Relaxed structures from a DFT study of the aqueous cleavage of the Si-N bond of Si(NHSiH3)2(OH)-NHSiH3 (a cluster model of silicon nitride) by HF with HCl; 3 further explicit waters, its parts already together

They can include metastable forms and fragments. Learned potentials proposed many of the starting structures.

The reactants' complex (1 Cl, 1 F, 21 H, 3 N, 4 O and 4 Si atoms, singlet), relaxed in B3LYP-D4 in a continuum of water:
34
pbc="F F F"
O 1.795 0.577 0.3
Si 1.028 -0.495 -0.64
N 1.777 -2.013 -0.705
Si 2.581 -2.786 -2.043
N 0.718 0.086 -2.202
Si 0.791 1.703 -2.84
N -0.58 -0.792 0.198
Si -1.581 -2.196 -0.389
F -0.022 -1.043 2.912
Cl -2.233 1.89 -0.19
O 0.363 2.572 1.376
O -0.573 1.178 3.525
O -3.14 1.33 2.764
H 1.322 1.36 0.692
H 1.879 -2.502 0.188
H 1.701 -2.775 -3.236
H 2.869 -4.181 -1.637
H 3.854 -2.113 -2.408
H 0.361 -0.606 -2.866
H -0.5 2.072 -3.469
H 1.848 1.814 -3.879
H 1.102 2.632 -1.733
H -1.153 0.089 0.115
H -2.969 -1.922 0.029
H -1.442 -2.232 -1.857
H -1.033 -3.402 0.257
H -0.406 -0.906 1.225
H -0.468 2.556 0.839
H -0.149 1.763 2.846
H 0.69 3.485 1.346
H -1.551 1.264 3.341
H -0.26 -0.038 3.212
H -2.969 1.548 1.817
H -3.651 2.08 3.107

The products' complex (1 Cl, 1 F, 21 H, 3 N, 4 O and 4 Si atoms, singlet), relaxed in B3LYP-D4 in a continuum of water:
34
pbc="F F F"
O -0.052 0.541 -0.901
Si 1.545 0.238 -0.909
N 2.066 -1.002 0.16
Si 2.355 -0.792 1.871
N 2.246 1.743 -0.553
Si 1.472 3.301 -0.486
N -1.613 0.805 1.419
Si -2.984 1.957 1.067
F 1.942 -0.316 -2.379
Cl -2.909 -2.011 0.975
O -0.435 -3.198 -2.546
O -1.925 -0.972 -1.878
O -0.042 -3.138 0.171
H -0.909 -2.787 0.474
H 2.616 -1.745 -0.28
H 2.304 -2.117 2.53
H 1.283 0.086 2.396
H 3.671 -0.167 2.16
H 3.24 1.742 -0.32
H 0.448 3.361 0.588
H 0.801 3.632 -1.767
H 2.527 4.303 -0.207
H -1.112 1 2.296
H -3.493 1.554 -0.255
H -2.397 3.309 1.067
H -3.968 1.762 2.147
H -0.91 0.801 0.642
H -1.974 -0.183 1.461
H 0.397 -2.936 -2.97
H -0.221 -3.263 -1.581
H -1.45 -1.759 -2.24
H -2.347 -1.304 -1.054
H -0.746 -0.067 -1.322
H 0.572 -2.377 0.222

An intermediate (1 Cl, 1 F, 21 H, 3 N, 4 O and 4 Si atoms, singlet), relaxed in B3LYP-D4 in a continuum of water:
34
pbc="F F F"
O -0.12 2.71 -0.374
Si -0.497 1.258 0.34
N -1.989 0.416 0.361
Si -3.186 0.458 1.619
N 0.017 0.44 -1.359
Si -0.681 1.165 -2.857
N 0.942 0.42 1.158
Si 1.57 1.078 2.728
F -0.872 2.009 1.839
Cl 3.238 0.439 -1.055
O 2.497 -2.51 -1.86
O -0.13 -2.457 -1.184
O 0.062 -2.217 1.523
H -0.257 3.494 0.178
H -2.201 -0.235 -0.392
H -2.662 -0.003 2.929
H -4.267 -0.469 1.197
H -3.776 1.806 1.808
H -0.169 -0.582 -1.332
H -2.034 1.671 -2.557
H -0.749 0.084 -3.865
H 0.227 2.236 -3.306
H 0.659 -0.587 1.319
H 0.611 0.747 3.794
H 1.799 2.525 2.569
H 2.851 0.371 2.946
H 1.75 0.356 0.496
H 1.053 0.501 -1.442
H 2.784 -1.591 -1.644
H 2.696 -2.617 -2.803
H -0.672 -3.09 -1.677
H 0.801 -2.571 -1.51
H 0.749 -2.819 1.846
H -0.046 -2.437 0.565

An intermediate (1 Cl, 1 F, 21 H, 3 N, 4 O and 4 Si atoms, singlet), relaxed in B3LYP-D4 in a continuum of water:
34
pbc="F F F"
O -1.922 0.615 0.008
Si -0.739 -0.407 0.647
N -0.917 -2.122 0.681
Si -1.639 -3.055 1.951
N 0.763 0.361 1.165
Si 1.128 0.647 2.855
N -0.039 -0.481 -1.231
Si -0.989 -1.345 -2.493
F -1.434 -0.266 2.218
Cl 3.093 -1.084 -0.829
O 1.078 2.667 -0.199
O -1.209 2.858 -1.343
O 2.902 1.85 -1.79
H -2.59 0.883 0.657
H -0.464 -2.684 -0.037
H -1.595 -4.474 1.512
H -3.057 -2.686 2.188
H -0.922 -2.958 3.249
H 0.921 1.832 0.385
H 2.535 1.123 2.903
H 1.023 -0.562 3.707
H 0.252 1.709 3.4
H 0.934 -0.856 -1.205
H -2.424 -1.078 -2.289
H -0.679 -2.782 -2.347
H -0.545 -0.848 -3.814
H -1.586 2.036 -0.937
H 1.586 -0.016 0.671
H 1.804 2.385 -0.878
H 0.09 0.494 -1.526
H 2.621 1.843 -2.719
H -1.193 2.695 -2.3
H 3.013 0.893 -1.544
H 0.2 2.813 -0.715

An intermediate (1 Cl, 1 F, 21 H, 3 N, 4 O and 4 Si atoms, singlet), relaxed in B3LYP-D4 in a continuum of water:
34
pbc="F F F"
O -0.461 0.513 1.29
Si -0.019 -0.833 0.379
N -0.719 -2.382 0.668
Si -0.162 -3.578 1.789
N -1.542 -0.311 -0.808
Si -3.14 0.032 -0.034
N 1.115 -0.616 -0.962
Si 2.725 -1.324 -0.912
F 1.283 -1.176 1.455
Cl -1.336 2.615 -2.399
O -0.867 3.202 0.723
O 1.474 1.962 -1.597
O 1.782 3.494 0.387
H 0.051 0.608 2.107
H -1.549 -2.658 0.148
H -0.124 -3.084 3.189
H 1.185 -4.114 1.466
H -1.13 -4.705 1.724
H -1.657 -1.032 -1.532
H -3.34 -0.929 1.067
H -4.174 -0.16 -1.075
H -3.135 1.424 0.442
H 0.688 -0.761 -1.881
H 3.609 -0.536 -0.024
H 2.734 -2.744 -0.491
H 3.252 -1.244 -2.298
H 0.558 2.232 -1.935
H -1.293 0.546 -1.341
H -0.806 2.246 0.951
H -1.118 3.186 -0.225
H 1.675 2.567 -0.769
H 1.369 0.984 -1.275
H 2.254 3.086 1.129
H 0.817 3.489 0.642
